Relaxed structures: In0.875Ga0.125As/In0.8125Al0.0625Ga0.125As on In0.875Al0.125As(001)

Each layer is strained to the substrate's lattice, and an alloy is one quasirandom cell.

Bulk In0.8125Al0.0625Ga0.125As, strained in its (001) plane (1 Al, 16 As, 2 Ga and 13 In atoms), relaxed in r2SCAN+rVV10:
32
Lattice="8.5334 0 0 0 8.5334 0 0 0 11.9403" pbc="T T T"
In 4.305 0.031 0.745
In 8.492 0.039 0.746
Ga 4.309 4.227 0.745
In 8.499 4.231 0.748
As 2.235 4.25 2.123
As 2.132 0.005 2.21
As 6.305 4.167 2.241
As 6.398 0.099 2.329
Al 6.379 2.15 3.701
In 2.149 2.15 3.701
In 2.153 6.375 3.702
In 6.383 6.38 3.706
As 4.367 2.133 5.132
As 8.43 2.148 5.102
As 8.524 6.394 5.223
As 4.277 6.401 5.253
In 4.301 0.042 6.724
In 8.492 0.044 6.717
In 4.304 4.227 6.716
In 8.495 4.23 6.709
As 2.14 0.009 8.211
As 2.132 4.257 8.18
As 6.386 0.105 8.328
As 6.4 4.17 8.297
In 2.151 2.151 9.725
Ga 6.381 2.157 9.733
In 2.158 6.381 9.731
In 6.383 6.386 9.733
As 8.434 2.136 11.108
As 4.362 2.227 11.195
As 8.528 6.402 11.223
As 4.282 6.298 11.308

A superlattice of the two layers (2 Al, 48 As, 6 Ga and 40 In atoms), relaxed in r2SCAN:
96
Lattice="8.5334 0 0 0 8.5334 0 0 0 36" pbc="T T T"
In 4.279 0.026 0.719
In 8.522 0.03 0.659
Ga 4.282 4.246 0.735
In 8.524 4.244 0.713
As 2.228 4.23 2.146
As 2.118 0.036 2.209
As 6.417 0.006 2.227
As 6.309 4.263 2.164
In 6.388 2.15 3.737
In 2.147 6.386 3.678
In 6.389 6.386 3.717
In 2.149 2.149 3.776
As 0.009 6.391 5.223
As 4.259 6.403 5.243
As 4.29 2.13 5.31
As 8.513 2.141 5.287
In 4.289 4.294 6.804
In 8.511 4.292 6.798
In 4.288 8.506 6.811
In 8.509 8.506 6.806
As 2.14 0 8.312
As 2.13 4.268 8.289
As 6.403 4.366 8.379
As 6.388 8.427 8.403
In 2.151 2.147 9.826
In 6.387 2.142 9.826
In 2.146 6.388 9.823
Ga 6.385 6.38 9.827
As 8.433 6.411 11.227
As 0.003 2.115 11.326
As 4.362 6.311 11.289
As 4.269 2.225 11.386
Ga 4.289 4.293 12.757
In 8.518 4.292 12.778
In 4.286 8.508 12.784
In 8.513 8.501 12.835
As 2.243 4.308 14.176
As 6.294 4.274 14.209
As 2.159 8.5 14.325
As 6.372 8.527 14.361
In 2.184 2.184 15.751
In 6.351 2.184 15.805
In 6.351 6.35 15.824
In 2.187 6.352 15.849
As 0.014 2.162 17.24
As 8.52 6.376 17.3
As 4.252 2.241 17.392
As 4.286 6.289 17.453
In 4.281 0.019 18.836
In 8.515 0.024 18.777
In 8.518 4.246 18.83
Ga 4.281 4.241 18.857
As 2.225 4.274 20.244
As 6.309 4.164 20.311
As 2.116 8.52 20.304
As 6.414 0.104 20.372
In 2.143 2.145 21.781
Al 6.384 2.145 21.771
In 2.147 6.383 21.825
In 6.388 6.387 21.771
As 4.37 2.13 23.206
As 8.426 2.146 23.186
As 4.293 6.404 23.343
As 8.509 6.395 23.32
In 4.306 0.046 24.812
In 8.487 0.047 24.806
In 4.309 4.223 24.804
In 8.49 4.226 24.799
As 2.139 0.008 26.295
As 2.13 4.256 26.271
As 6.386 0.106 26.419
As 6.402 4.168 26.395
In 2.146 2.145 27.817
Ga 6.385 2.152 27.828
In 2.152 6.385 27.825
In 6.388 6.391 27.829
As 8.432 2.121 29.215
As 4.364 2.22 29.278
As 8.526 6.418 29.334
As 4.283 6.304 29.396
In 4.307 0.033 30.781
In 8.485 0.043 30.833
Ga 4.313 4.223 30.758
In 8.495 4.23 30.776
As 2.242 4.235 32.124
As 2.154 0.016 32.273
As 6.296 4.166 32.264
As 6.366 0.101 32.413
In 2.187 6.345 33.707
In 2.18 2.177 33.753
Al 6.353 2.179 33.761
In 6.355 6.354 33.765
As 8.434 2.166 35.106
As 0.02 6.377 35.194
As 4.365 2.243 35.257
As 4.253 6.294 35.342
